Relaxed structures from a DFT study of GeH4 adsorbed on amorphous Si3N4 with 4.3 NH2 and 4.3 NH per nm²

They can include metastable forms and reference structures, such as a clean host or a free molecule. Learned potentials proposed many of the starting structures, and made any amorphous part.

A slab (GeH32N46Si31), relaxed in r2SCAN+rVV10 with the first 39 atoms held:
110
Lattice="10.7284 0 0 0.5929 10.8538 0 0 0 26" pbc="T T F"
H 2.188 4.547 5
H 5.754 2.33 5.18
H 10.494 4.261 5.169
H 3.997 7.335 5.398
H 6.981 8.052 5.417
H 3.483 2.948 5.589
H 6.258 10.457 5.727
H 5.228 4.859 5.786
Si 1.007 4.577 5.898
H 1.956 8.568 6.009
H 10.335 1.802 6.179
N 3.734 6.919 6.282
Si 5.192 1.868 6.478
N 3.711 2.662 6.536
N 8.811 6.255 6.483
H 2.967 10.382 6.474
N 5.474 0.144 6.553
H 8.732 0.884 6.606
H 11.187 8.916 6.608
N 0.959 6.191 6.706
Si 7.428 7.49 6.714
N 8.138 0.096 6.828
Si 4.791 5.75 6.882
Si 2.231 7.385 6.867
N 10.335 8.554 7.019
N 1.193 3.546 7.276
Si 10.277 6.88 7.401
N 3.258 10.443 7.433
Si 10.619 2.415 7.501
N 6.178 6.616 7.522
Si 6.697 0.455 7.707
N 6.376 2.136 7.84
Si 2.889 3.427 7.774
Si 9.291 9.658 7.783
Si 8.696 4.95 7.914
N 7.897 8.588 7.904
N 9.094 3.269 7.985
N 3.942 4.813 8.137
N 2.371 7.853 8.543
Si 2.262 0.795 8.616
N 0.54 1.137 8.56
Si 3.486 9.261 8.629
Si 7.496 3.029 8.837
N 9.801 5.963 8.786
N 7.274 4.741 8.892
N 3.075 2.263 8.999
N 4.981 8.627 9
Si 6.64 8.917 9.041
Si 6.425 6.2 9.216
N 7.103 10.531 9.343
N 9.647 10.522 9.314
Si 3.92 5.096 9.823
N 3.427 10.559 9.807
Si 10.528 0.267 9.896
Si 1.965 7.069 10.103
N 7.037 7.59 10.101
N 5.012 6.285 10.243
N 2.296 5.347 10.277
Si 10.035 5.742 10.447
N 7.788 2.457 10.456
Si 8.427 10.339 10.508
Si 3.655 2.45 10.622
N 4.638 3.792 10.594
Si 4.703 7.945 10.616
N 0.967 9.681 10.61
N 10.524 4.108 10.814
N 11.11 7.052 10.761
N 3.035 7.995 11.142
N 4.742 1.269 11.239
N 10.485 1.355 11.269
Si 9.433 2.771 11.27
Si 4.379 10.706 11.262
Si 1.456 4.26 11.388
Si 10.64 8.576 11.422
N 8.964 8.865 11.368
Si 6.45 1.774 11.539
H 5.09 4.019 11.474
N 8.726 6.022 11.513
Si 7.924 7.512 11.545
N 2.227 2.703 11.587
N 5.263 9.278 11.589
Si 2.146 9.368 11.839
N 7.386 0.389 11.897
Si 1.272 1.401 12.227
H 8.582 5.323 12.233
N 2.944 10.834 12.315
H 5.765 9.116 12.456
H 7.847 10.668 12.717
N 6.193 2.862 12.833
N 9.006 3.194 12.904
N 0.862 8.813 12.876
N 1.531 4.976 12.961
H 4.46 5.769 13.007
N 7.062 7.66 13.045
H 1.107 5.89 13.053
H 6.921 3.454 13.202
H 6.463 6.888 13.312
H 8.569 2.43 13.409
H 5.393 2.747 13.433
H 9.853 3.421 13.417
H 0.976 8.144 13.624
H 1.24 4.371 13.719
N 0.791 1.839 13.834
H 7.659 7.883 13.832
H 10.757 1.274 14.189
H 1.559 1.759 14.492
Ge 4.209 5.45 14.469
H 3.787 4.002 14.661
H 3.186 6.396 15.075
H 5.533 5.643 15.229

A slab (GeH32N46Si31), relaxed in r2SCAN+rVV10 with the first 39 atoms held:
110
Lattice="10.7284 0 0 0.5929 10.8538 0 0 0 26" pbc="T T F"
H 2.188 4.547 5
H 5.754 2.33 5.18
H 10.494 4.261 5.169
H 3.997 7.335 5.398
H 6.981 8.052 5.417
H 3.483 2.948 5.589
H 6.258 10.457 5.727
H 5.228 4.859 5.786
Si 1.007 4.577 5.898
H 1.956 8.568 6.009
H 10.335 1.802 6.179
N 3.734 6.919 6.282
Si 5.192 1.868 6.478
N 3.711 2.662 6.536
N 8.811 6.255 6.483
H 2.967 10.382 6.474
N 5.474 0.144 6.553
H 8.732 0.884 6.606
H 11.187 8.916 6.608
N 0.959 6.191 6.706
Si 7.428 7.49 6.714
N 8.138 0.096 6.828
Si 4.791 5.75 6.882
Si 2.231 7.385 6.867
N 10.335 8.554 7.019
N 1.193 3.546 7.276
Si 10.277 6.88 7.401
N 3.258 10.443 7.433
Si 10.619 2.415 7.501
N 6.178 6.616 7.522
Si 6.697 0.455 7.707
N 6.376 2.136 7.84
Si 2.889 3.427 7.774
Si 9.291 9.658 7.783
Si 8.696 4.95 7.914
N 7.897 8.588 7.904
N 9.094 3.269 7.985
N 3.942 4.813 8.137
N 2.371 7.853 8.543
Si 2.262 0.795 8.616
N 0.54 1.137 8.56
Si 3.486 9.261 8.629
Si 7.496 3.029 8.837
N 9.801 5.963 8.786
N 7.274 4.741 8.892
N 3.075 2.263 8.999
N 4.981 8.627 9
Si 6.639 8.917 9.04
Si 6.425 6.2 9.216
N 7.103 10.531 9.343
N 9.647 10.522 9.314
Si 3.92 5.096 9.823
N 3.427 10.559 9.807
Si 10.527 0.267 9.897
Si 1.964 7.07 10.103
N 7.037 7.59 10.101
N 5.012 6.285 10.243
N 2.296 5.346 10.277
Si 10.035 5.742 10.447
N 7.787 2.457 10.456
Si 8.426 10.339 10.508
Si 3.655 2.45 10.622
N 4.638 3.792 10.594
Si 4.703 7.945 10.616
N 0.966 9.681 10.61
N 10.523 4.108 10.814
N 11.11 7.052 10.761
N 3.035 7.995 11.142
N 4.741 1.269 11.239
N 10.484 1.355 11.269
Si 9.433 2.771 11.27
Si 4.379 10.706 11.262
Si 1.456 4.259 11.387
Si 10.639 8.576 11.422
N 8.963 8.865 11.369
Si 6.45 1.774 11.54
H 5.09 4.019 11.474
N 8.727 6.023 11.514
Si 7.923 7.512 11.544
N 2.227 2.703 11.587
N 5.263 9.278 11.589
Si 2.146 9.368 11.839
N 7.386 0.389 11.898
Si 1.272 1.401 12.227
H 8.58 5.322 12.231
N 2.944 10.834 12.315
H 5.765 9.116 12.456
H 7.847 10.668 12.717
N 6.192 2.862 12.833
N 9.005 3.195 12.904
N 0.861 8.813 12.876
N 1.529 4.976 12.961
H 4.456 5.774 13.011
N 7.057 7.656 13.043
H 1.105 5.889 13.053
H 6.919 3.453 13.203
H 6.447 6.889 13.297
H 8.569 2.431 13.41
H 5.391 2.748 13.432
H 9.852 3.424 13.416
H 0.974 8.145 13.625
H 1.238 4.37 13.718
N 0.79 1.839 13.834
H 7.653 7.862 13.835
H 10.753 1.276 14.187
H 1.556 1.756 14.493
Ge 4.202 5.463 14.474
H 3.786 4.013 14.672
H 3.172 6.408 15.071
H 5.523 5.665 15.238

A slab (GeH32N46Si31), relaxed in r2SCAN+rVV10 with the first 39 atoms held:
110
Lattice="10.7284 0 0 0.5929 10.8538 0 0 0 26" pbc="T T F"
H 2.188 4.547 5
H 5.754 2.33 5.18
H 10.494 4.261 5.169
H 3.997 7.335 5.398
H 6.981 8.052 5.417
H 3.483 2.948 5.589
H 6.258 10.457 5.727
H 5.228 4.859 5.786
Si 1.007 4.577 5.898
H 1.956 8.568 6.009
H 10.335 1.802 6.179
N 3.734 6.919 6.282
Si 5.192 1.868 6.478
N 3.711 2.662 6.536
N 8.811 6.255 6.483
H 2.967 10.382 6.474
N 5.474 0.144 6.553
H 8.732 0.884 6.606
H 11.187 8.916 6.608
N 0.959 6.191 6.706
Si 7.428 7.49 6.714
N 8.138 0.096 6.828
Si 4.791 5.75 6.882
Si 2.231 7.385 6.867
N 10.335 8.554 7.019
N 1.193 3.546 7.276
Si 10.277 6.88 7.401
N 3.258 10.443 7.433
Si 10.619 2.415 7.501
N 6.178 6.616 7.522
Si 6.697 0.455 7.707
N 6.376 2.136 7.84
Si 2.889 3.427 7.774
Si 9.291 9.658 7.783
Si 8.696 4.95 7.914
N 7.897 8.588 7.904
N 9.094 3.269 7.985
N 3.942 4.813 8.137
N 2.371 7.853 8.543
Si 2.262 0.795 8.616
N 0.54 1.137 8.56
Si 3.486 9.261 8.629
Si 7.496 3.029 8.837
N 9.801 5.963 8.786
N 7.275 4.741 8.892
N 3.075 2.262 8.999
N 4.981 8.627 9
Si 6.639 8.917 9.041
Si 6.425 6.2 9.216
N 7.103 10.531 9.344
N 9.647 10.521 9.314
Si 3.92 5.096 9.823
N 3.427 10.559 9.807
Si 10.527 0.266 9.897
Si 1.965 7.069 10.103
N 7.037 7.59 10.101
N 5.012 6.285 10.244
N 2.297 5.346 10.278
Si 10.035 5.742 10.446
N 7.787 2.457 10.456
Si 8.426 10.339 10.508
Si 3.655 2.45 10.623
N 4.638 3.791 10.594
Si 4.703 7.945 10.616
N 0.966 9.681 10.611
N 10.523 4.107 10.812
N 11.11 7.052 10.761
N 3.035 7.995 11.142
N 4.741 1.268 11.239
N 10.484 1.355 11.269
Si 9.433 2.77 11.269
Si 4.379 10.706 11.262
Si 1.455 4.258 11.387
Si 10.639 8.575 11.423
N 8.963 8.864 11.37
Si 6.45 1.773 11.54
H 5.09 4.019 11.474
N 8.728 6.022 11.514
Si 7.923 7.511 11.544
N 2.227 2.702 11.587
N 5.263 9.277 11.589
Si 2.146 9.367 11.839
N 7.386 0.389 11.898
Si 1.272 1.4 12.227
H 8.579 5.321 12.23
N 2.944 10.833 12.315
H 5.764 9.115 12.456
H 7.848 10.668 12.718
N 6.193 2.861 12.834
N 9.006 3.197 12.903
N 0.862 8.811 12.877
N 1.525 4.972 12.962
H 4.448 5.769 13.005
N 7.055 7.653 13.042
H 1.09 5.88 13.058
H 6.92 3.454 13.202
H 6.445 6.885 13.293
H 8.57 2.435 13.411
H 5.392 2.747 13.433
H 9.852 3.429 13.415
H 0.977 8.142 13.623
H 1.24 4.359 13.717
N 0.788 1.833 13.834
H 7.651 7.854 13.836
H 10.745 1.276 14.181
H 1.551 1.742 14.496
Ge 4.197 5.45 14.467
H 3.777 4.001 14.658
H 3.174 6.395 15.073
H 5.522 5.643 15.227

A slab (GeH32N46Si31), relaxed in r2SCAN+rVV10 with the first 39 atoms held:
110
Lattice="10.7284 0 0 0.5929 10.8538 0 0 0 26" pbc="T T F"
H 2.188 4.547 5
H 5.754 2.33 5.18
H 10.494 4.261 5.169
H 3.997 7.335 5.398
H 6.981 8.052 5.417
H 3.483 2.948 5.589
H 6.258 10.457 5.727
H 5.228 4.859 5.786
Si 1.007 4.577 5.898
H 1.956 8.568 6.009
H 10.335 1.802 6.179
N 3.734 6.919 6.282
Si 5.192 1.868 6.478
N 3.711 2.662 6.536
N 8.811 6.255 6.483
H 2.967 10.382 6.474
N 5.474 0.144 6.553
H 8.732 0.884 6.606
H 11.187 8.916 6.608
N 0.959 6.191 6.706
Si 7.428 7.49 6.714
N 8.138 0.096 6.828
Si 4.791 5.75 6.882
Si 2.231 7.385 6.867
N 10.335 8.554 7.019
N 1.193 3.546 7.276
Si 10.277 6.88 7.401
N 3.258 10.443 7.433
Si 10.619 2.415 7.501
N 6.178 6.616 7.522
Si 6.697 0.455 7.707
N 6.376 2.136 7.84
Si 2.889 3.427 7.774
Si 9.291 9.658 7.783
Si 8.696 4.95 7.914
N 7.897 8.588 7.904
N 9.094 3.269 7.985
N 3.942 4.813 8.137
N 2.371 7.853 8.543
Si 2.26 0.795 8.615
N 0.538 1.137 8.561
Si 3.485 9.26 8.627
Si 7.496 3.029 8.838
N 9.803 5.96 8.788
N 7.274 4.74 8.892
N 3.076 2.261 8.997
N 4.979 8.624 8.993
Si 6.638 8.918 9.038
Si 6.424 6.199 9.215
N 7.101 10.531 9.343
N 9.644 10.519 9.316
Si 3.916 5.099 9.822
N 3.425 10.558 9.806
Si 10.524 0.268 9.898
Si 1.962 7.07 10.1
N 7.037 7.589 10.098
N 5.013 6.284 10.247
N 2.29 5.348 10.265
N 7.788 2.46 10.459
Si 10.04 5.743 10.452
Si 8.422 10.339 10.511
Si 3.652 2.449 10.621
N 4.63 3.794 10.597
Si 4.7 7.944 10.61
N 0.964 9.683 10.612
N 10.53 4.114 10.835
N 11.108 7.057 10.76
N 3.034 7.995 11.14
N 4.741 1.27 11.237
N 10.479 1.355 11.27
Si 9.435 2.774 11.276
Si 4.38 10.706 11.257
Si 1.47 4.264 11.398
Si 10.636 8.578 11.425
N 8.957 8.864 11.377
Si 6.448 1.777 11.543
H 5.077 4.026 11.478
N 8.728 6.026 11.517
Si 7.918 7.509 11.542
N 2.223 2.695 11.581
N 5.266 9.279 11.574
Si 2.145 9.367 11.837
N 7.381 0.39 11.899
Si 1.269 1.399 12.225
H 8.581 5.322 12.232
N 2.946 10.831 12.314
H 5.791 9.127 12.428
H 7.845 10.673 12.722
N 6.189 2.861 12.839
N 9.004 3.197 12.91
N 0.861 8.816 12.877
N 1.621 4.983 12.955
N 7.027 7.641 13.033
H 1.313 5.938 13.065
H 6.909 3.467 13.198
H 6.363 6.902 13.235
H 8.564 2.435 13.416
H 5.365 2.783 13.411
H 9.85 3.427 13.423
H 0.967 8.152 13.63
N 0.788 1.828 13.833
H 1.368 4.415 13.751
H 7.616 7.77 13.847
H 10.749 1.266 14.182
H 3.877 8.562 14.297
H 5.323 10.597 14.412
H 1.551 1.741 14.494
Ge 4.35 9.709 15.175
H 3.164 10.532 15.653
H 5.07 9.134 16.395
